Relaxed structures: MgCo6GaC2

One point defect at a time was put into MgCo6GaC2: Mg vacancy; Co-on-Mg antisite. The perfect cell has 40 atoms. Its lattice was held, and the atoms relaxed.

A neutral Mg vacancy in MgCo6GaC2 (Fm-3m), 40-atom cell, spin-polarized, relaxed in r2SCAN:
{"group": "Pm-3m", "cell": {"a": 7.495}, "sites": [["C", "8g", 0.2489, 0.2489, 0.2489], ["Co", "12i", 0, 0.2476, 0.2476], ["Co", "12j", 0.2494, 0.2494, 0.5], ["Ga", "1b", 0.5, 0.5, 0.5], ["Ga", "3d", 0, 0, 0.5], ["Mg", "3c", 0, 0.5, 0.5]]}

A neutral Mg vacancy in MgCo6GaC2 (Fm-3m), 40-atom cell, spin-polarized, relaxed in PBEsol:
{"group": "Pm-3m", "cell": {"a": 7.408}, "sites": [["C", "8g", 0.2491, 0.2491, 0.2491], ["Co", "12i", 0, 0.2473, 0.2473], ["Co", "12j", 0.2497, 0.2497, 0.5], ["Ga", "1b", 0.5, 0.5, 0.5], ["Ga", "3d", 0, 0, 0.5], ["Mg", "3c", 0, 0.5, 0.5]]}

A neutral Co-on-Mg antisite in MgCo6GaC2 (Fm-3m), 40-atom cell, spin-polarized, relaxed in r2SCAN:
{"group": "Pm-3m", "cell": {"a": 7.495}, "sites": [["C", "8g", 0.2504, 0.2504, 0.2504], ["Co", "1a", 0, 0, 0], ["Co", "12i", 0, 0.241, 0.241], ["Co", "12j", 0.2487, 0.2487, 0.5], ["Ga", "1b", 0.5, 0.5, 0.5], ["Ga", "3d", 0, 0, 0.5], ["Mg", "3c", 0, 0.5, 0.5]]}

A neutral Co-on-Mg antisite in MgCo6GaC2 (Fm-3m), 40-atom cell, spin-polarized, relaxed in PBEsol:
{"group": "Pm-3m", "cell": {"a": 7.408}, "sites": [["C", "8g", 0.2508, 0.2508, 0.2508], ["Co", "1a", 0, 0, 0], ["Co", "12i", 0, 0.2426, 0.2426], ["Co", "12j", 0.2479, 0.2479, 0.5], ["Ga", "1b", 0.5, 0.5, 0.5], ["Ga", "3d", 0, 0, 0.5], ["Mg", "3c", 0, 0.5, 0.5]]}
